Relaxed structures: Cmcm BaPd(010) on Fm-3m NaF(100)

1 cell of BaPd(010) on 2 of NaF(100), with [001] along [001]; the film is strained by +3.4% and −1.4% in the plane and −1.1% along its normal. The learned potential PET-MAD placed the film on the substrate, for up to three pairs of terminations. DFT then relaxed up to 6 Å on each side of the interface, with the rest of the substrate held and the rest of the film rigid, and the same atoms of each slab alone.

The interface (4 Ba, 16 F, 16 Na and 4 Pd atoms), relaxed in r2SCAN+rVV10:
40
Lattice="3.2144 3.2144 0 -3.2144 3.2144 0 0 0 43.2" pbc="T T F"
F -3.212 3.213 7.511
F 0.002 3.213 7.511
Na -1.607 4.819 7.548
Na 1.608 4.819 7.548
F -1.6 1.611 9.828
Na -3.209 3.217 9.822
Na 0.006 3.217 9.822
F -1.6 4.825 9.828
F 0 0 12.116
Na -1.607 1.607 12.116
Na 1.607 1.607 12.116
F 0 3.214 12.116
Na 0 0 14.389
F -1.607 1.607 14.389
F 1.607 1.607 14.389
Na 0 3.214 14.389
F 0 0 16.662
Na -1.607 1.607 16.662
Na 1.607 1.607 16.662
F 0 3.214 16.662
F -1.609 1.61 18.942
Na -0.003 0.002 18.957
F 1.604 1.61 18.97
Na -0.003 3.217 18.959
Na -1.61 1.612 21.214
F -0.004 0.003 21.257
Na 1.601 1.613 21.284
F -0.005 3.221 21.259
F -1.608 1.612 23.405
Na -0.008 3.226 23.583
Na 3.21 3.215 23.57
F 1.595 1.615 23.791
Ba 1.55 1.629 26.636
Pd 1.542 4.847 27.531
Pd -0.065 3.239 29.063
Ba 3.15 3.24 29.895
Ba -0.066 3.239 32.424
Pd 3.15 3.245 33.247
Pd 1.546 1.631 34.721
Ba 1.543 4.848 35.723

The strained slab of Cmcm BaPd(010) alone (4 Ba and 4 Pd atoms), relaxed in r2SCAN+rVV10:
8
Lattice="3.2144 3.2144 0 -3.2144 3.2144 0 0 0 22.4" pbc="T T F"
Ba 1.545 1.635 6.651
Pd 1.541 4.846 7.656
Pd -0.071 3.243 9.131
Ba 3.146 3.242 9.95
Ba -0.072 3.241 12.449
Pd 3.144 3.248 13.273
Pd 1.54 1.633 14.747
Ba 1.537 4.85 15.749
